Relaxed structures: P63/mcm Ti5Si3(10-10) on Fm-3m Li3Sb(110)

3 cells of Ti5Si3(10-10) on 4 of Li3Sb(110), with [1-213] along [1-10]; the film is strained by +4.4% and +1.3% in the plane and −1.3% along its normal. The learned potential PET-MAD placed the film on the substrate, for up to three pairs of terminations. DFT then relaxed up to 6 Å on each side of the interface, with the rest of the substrate held and the rest of the film rigid, and the same atoms of each slab alone.

The interface (120 Li, 40 Sb, 36 Si and 60 Ti atoms), relaxed in r2SCAN+rVV10:
256
Lattice="9.2287 0 0 0 13.0514 0 0 0 48" pbc="T T F"
Li 0.006 1.407 7.011
Li 4.62 1.407 7.011
Li 0.007 5.12 7.018
Li 4.621 5.12 7.018
Li 0.006 7.933 7.011
Li 4.62 7.933 7.011
Li 0.007 11.645 7.018
Li 4.621 11.645 7.018
Sb 2.312 0.004 7.071
Sb 6.927 0.004 7.071
Sb 2.312 6.53 7.071
Sb 6.927 6.53 7.071
Li 2.314 3.261 7.341
Li 6.929 3.261 7.341
Li 2.314 9.786 7.341
Li 6.929 9.786 7.341
Sb 0.001 3.265 9.245
Sb 4.616 3.265 9.245
Sb 0.001 9.79 9.245
Sb 4.616 9.79 9.245
Li 4.611 0 9.353
Li 9.226 0 9.353
Li 2.308 1.572 9.371
Li 6.923 1.572 9.371
Li 2.308 4.956 9.37
Li 6.922 4.956 9.37
Li 4.611 6.526 9.353
Li 9.226 6.526 9.353
Li 2.308 8.098 9.371
Li 6.923 8.098 9.371
Li 2.308 11.481 9.37
Li 6.922 11.481 9.37
Sb 2.307 0 11.636
Sb 6.921 0 11.636
Li 0 1.631 11.636
Li 4.614 1.631 11.636
Li 2.307 3.263 11.636
Li 6.921 3.263 11.636
Li 0 4.894 11.636
Li 4.614 4.894 11.636
Sb 2.307 6.526 11.636
Sb 6.921 6.526 11.636
Li 0 8.157 11.636
Li 4.614 8.157 11.636
Li 2.307 9.789 11.636
Li 6.921 9.789 11.636
Li 0 11.42 11.636
Li 4.614 11.42 11.636
Li 0 0 13.944
Li 4.614 0 13.944
Li 2.307 1.631 13.944
Li 6.921 1.631 13.944
Sb 0 3.263 13.944
Sb 4.614 3.263 13.944
Li 2.307 4.894 13.944
Li 6.921 4.894 13.944
Li 0 6.526 13.944
Li 4.614 6.526 13.944
Li 2.307 8.157 13.944
Li 6.921 8.157 13.944
Sb 0 9.789 13.944
Sb 4.614 9.789 13.944
Li 2.307 11.42 13.944
Li 6.921 11.42 13.944
Sb 2.307 0 16.251
Sb 6.921 0 16.251
Li 0 1.631 16.251
Li 4.614 1.631 16.251
Li 2.307 3.263 16.251
Li 6.921 3.263 16.251
Li 0 4.894 16.251
Li 4.614 4.894 16.251
Sb 2.307 6.526 16.251
Sb 6.921 6.526 16.251
Li 0 8.157 16.251
Li 4.614 8.157 16.251
Li 2.307 9.789 16.251
Li 6.921 9.789 16.251
Li 0 11.42 16.251
Li 4.614 11.42 16.251
Li 0 0 18.558
Li 4.614 0 18.558
Li 2.307 1.631 18.558
Li 6.921 1.631 18.558
Sb 0 3.263 18.558
Sb 4.614 3.263 18.558
Li 2.307 4.894 18.558
Li 6.921 4.894 18.558
Li 0 6.526 18.558
Li 4.614 6.526 18.558
Li 2.307 8.157 18.558
Li 6.921 8.157 18.558
Sb 0 9.789 18.558
Sb 4.614 9.789 18.558
Li 2.307 11.42 18.558
Li 6.921 11.42 18.558
Sb 2.307 0 20.865
Sb 6.921 0 20.865
Li 0 1.631 20.865
Li 4.614 1.631 20.865
Li 2.307 3.263 20.865
Li 6.921 3.263 20.865
Li 0 4.894 20.865
Li 4.614 4.894 20.865
Sb 2.307 6.526 20.865
Sb 6.921 6.526 20.865
Li 0 8.157 20.865
Li 4.614 8.157 20.865
Li 2.307 9.789 20.865
Li 6.921 9.789 20.865
Li 0 11.42 20.865
Li 4.614 11.42 20.865
Li 0 0 23.172
Li 4.614 0 23.172
Li 2.307 1.631 23.172
Li 6.921 1.631 23.172
Sb 0 3.263 23.172
Sb 4.614 3.263 23.172
Li 2.307 4.894 23.172
Li 6.921 4.894 23.172
Li 0 6.526 23.172
Li 4.614 6.526 23.172
Li 2.307 8.157 23.172
Li 6.921 8.157 23.172
Sb 0 9.789 23.172
Sb 4.614 9.789 23.172
Li 2.307 11.42 23.172
Li 6.921 11.42 23.172
Li 4.499 1.598 25.319
Li 2.022 9.869 25.309
Li 9.198 11.664 25.335
Li 9.184 1.437 25.378
Li 6.867 3.179 25.362
Li 9.127 4.885 25.386
Li 4.59 11.449 25.354
Sb 2.347 12.957 25.429
Li 4.526 4.959 25.547
Sb 6.944 6.52 25.523
Li 9.212 8.143 25.453
Li 7.13 9.954 25.47
Sb 6.788 13.008 25.502
Li 2.063 3.349 25.715
Sb 2.237 6.604 25.671
Li 4.634 8.037 25.749
Sb 8.952 2.96 27.488
Sb 4.131 3.109 27.507
Sb 9.219 10.284 27.528
Li 4.496 0.249 27.756
Li 6.499 1.849 27.754
Li 6.931 4.728 27.78
Li 0.275 5.969 27.758
Li 7.67 8.059 27.769
Li 2.502 11.344 27.803
Li 1.949 1.315 27.936
Li 1.776 8.391 27.937
Li 8.704 0.135 28.223
Li 6.873 11.325 28.276
Li 4.405 5.564 28.709
Li 1.804 3.895 28.975
Sb 5.612 8.867 29.217
Si 6.106 0.682 30.014
Si 2.834 12.772 30.017
Ti 4.002 2.223 30.1
Ti 8.226 2.543 30.146
Si 9.167 8.037 30.073
Si 2.801 9.357 30.114
Ti 0.764 10.943 30.115
Si 6.095 4.091 30.16
Si 9.032 5.3 30.207
Ti 4.889 11.301 30.204
Ti 6.807 6.607 30.253
Ti 2.116 6.716 30.312
Ti 1.332 0.81 31.667
Ti 4.411 8.234 31.748
Ti 7.518 9.381 31.653
Ti 7.559 12.676 31.709
Ti 1.38 4.051 31.775
Ti 4.41 5.106 31.77
Ti 4.459 0.208 32.15
Ti 6.013 2.383 32.163
Ti 1.346 8.883 32.223
Ti 2.891 11.067 32.158
Ti 7.566 4.549 32.274
Ti 9.055 6.739 32.339
Si 8.626 2.142 32.602
Si 3.354 2.603 32.564
Si 5.541 10.83 32.588
Si 0.261 11.276 32.571
Si 2.444 6.481 32.716
Si 6.418 6.916 32.678
Si 2.477 13.011 33.942
Si 6.422 0.439 33.959
Si 5.565 4.308 33.984
Si 0.287 4.789 34.019
Si 8.619 8.701 33.979
Si 3.343 9.144 33.974
Ti 9.07 0.187 34.327
Ti 1.375 2.362 34.338
Ti 5.985 8.897 34.336
Ti 7.516 11.081 34.328
Ti 2.924 4.519 34.363
Ti 4.441 6.721 34.38
Ti 4.445 1.808 34.868
Ti 7.522 2.917 34.889
Ti 7.539 6.148 34.936
Ti 1.342 7.307 34.949
Ti 1.38 10.54 34.875
Ti 4.448 11.631 34.871
Ti 2.105 0.197 36.472
Ti 6.785 0.18 36.474
Si 9.156 1.754 36.473
Si 2.811 2.979 36.472
Ti 0.633 4.531 36.474
Ti 5.182 4.547 36.472
Si 3.004 6.104 36.473
Si 5.887 7.329 36.472
Ti 3.709 8.881 36.474
Ti 8.258 8.898 36.472
Si 6.08 10.455 36.473
Si 8.963 11.68 36.472
Ti 4.434 1.827 38.057
Ti 7.535 2.905 38.06
Ti 7.511 6.178 38.057
Ti 1.382 7.255 38.06
Ti 1.358 10.528 38.057
Ti 4.458 11.605 38.06
Ti 9.061 0.19 38.646
Ti 1.369 2.365 38.647
Ti 2.909 4.54 38.646
Ti 4.446 6.716 38.647
Ti 5.985 8.891 38.646
Ti 7.522 11.066 38.647
Si 6.401 0.443 38.904
Si 5.57 4.291 38.904
Si 0.248 4.794 38.904
Si 8.646 8.641 38.904
Si 3.324 9.144 38.904
Si 2.493 12.991 38.904
Si 8.63 2.129 40.495
Si 3.343 2.603 40.491
Si 2.478 6.479 40.495
Si 6.419 6.954 40.491
Si 5.554 10.83 40.495
Si 0.267 11.304 40.491
Ti 4.445 0.191 40.623
Ti 5.985 2.366 40.623
Ti 7.521 4.541 40.623
Ti 9.061 6.716 40.623
Ti 1.369 8.892 40.623
Ti 2.909 11.066 40.623
Ti 1.443 0.68 41.059
Ti 1.297 4.051 41.058
Ti 4.519 5.03 41.059
Ti 4.373 8.401 41.058
Ti 7.595 9.381 41.059
Ti 7.45 12.751 41.058

The strained slab of P63/mcm Ti5Si3(10-10) alone (36 Si and 60 Ti atoms), relaxed in r2SCAN+rVV10:
96
Lattice="9.2287 0 0 0 13.0514 0 0 0 24" pbc="T T F"
Si 5.91 0.77 6.503
Si 6.026 3.953 6.503
Si 8.987 5.12 6.503
Si 9.102 8.304 6.503
Si 2.834 9.471 6.503
Si 2.95 12.654 6.503
Ti 3.824 2.249 6.582
Ti 8.113 2.476 6.582
Ti 6.9 6.6 6.582
Ti 1.961 6.827 6.582
Ti 0.748 10.95 6.582
Ti 5.037 11.177 6.582
Ti 1.362 0.728 8.114
Ti 1.344 3.992 8.113
Ti 4.439 5.078 8.114
Ti 4.42 8.343 8.113
Ti 7.515 9.429 8.114
Ti 7.496 12.693 8.113
Ti 4.43 0.185 8.628
Ti 5.968 2.361 8.628
Ti 7.507 4.536 8.628
Ti 9.044 6.712 8.628
Ti 1.354 8.886 8.628
Ti 2.891 11.062 8.628
Si 8.613 2.122 8.989
Si 3.323 2.598 8.989
Si 2.46 6.473 8.989
Si 6.399 6.949 8.989
Si 5.536 10.823 8.989
Si 0.246 11.299 8.989
Si 6.403 0.422 10.378
Si 5.535 4.301 10.378
Si 0.25 4.772 10.378
Si 8.611 8.652 10.378
Si 3.326 9.123 10.378
Si 2.458 13.002 10.378
Ti 9.045 0.185 10.733
Ti 1.353 2.361 10.732
Ti 2.892 4.536 10.733
Ti 4.429 6.711 10.732
Ti 5.968 8.886 10.733
Ti 7.506 11.062 10.732
Ti 4.437 1.804 11.284
Ti 7.499 2.917 11.285
Ti 7.514 6.155 11.284
Ti 1.346 7.268 11.285
Ti 1.361 10.505 11.284
Ti 4.422 11.618 11.285
Ti 2.09 0.191 12.862
Ti 6.77 0.175 12.863
Si 9.14 1.748 12.863
Si 2.795 2.973 12.862
Ti 0.617 4.525 12.863
Ti 5.166 4.541 12.862
Si 2.988 6.099 12.863
Si 5.871 7.324 12.862
Ti 3.694 8.876 12.863
Ti 8.242 8.892 12.862
Si 6.064 10.449 12.863
Si 8.948 11.674 12.862
Ti 4.419 1.822 14.447
Ti 7.519 2.899 14.45
Ti 7.495 6.172 14.447
Ti 1.367 7.249 14.45
Ti 1.342 10.523 14.447
Ti 4.443 11.6 14.45
Ti 9.046 0.184 15.036
Ti 1.354 2.36 15.037
Ti 2.893 4.535 15.036
Ti 4.43 6.71 15.037
Ti 5.97 8.885 15.036
Ti 7.506 11.061 15.037
Si 6.385 0.437 15.294
Si 5.554 4.285 15.294
Si 0.233 4.788 15.294
Si 8.63 8.635 15.294
Si 3.309 9.138 15.294
Si 2.478 12.986 15.294
Si 8.614 2.123 16.885
Si 3.327 2.598 16.881
Si 2.462 6.474 16.885
Si 6.404 6.948 16.881
Si 5.538 10.824 16.885
Si 0.251 11.299 16.881
Ti 4.429 0.185 17.013
Ti 5.97 2.36 17.013
Ti 7.506 4.535 17.013
Ti 9.046 6.71 17.013
Ti 1.353 8.886 17.013
Ti 2.893 11.061 17.013
Ti 1.427 0.674 17.449
Ti 1.281 4.045 17.448
Ti 4.504 5.025 17.449
Ti 4.358 8.395 17.448
Ti 7.58 9.375 17.449
Ti 7.434 12.746 17.448
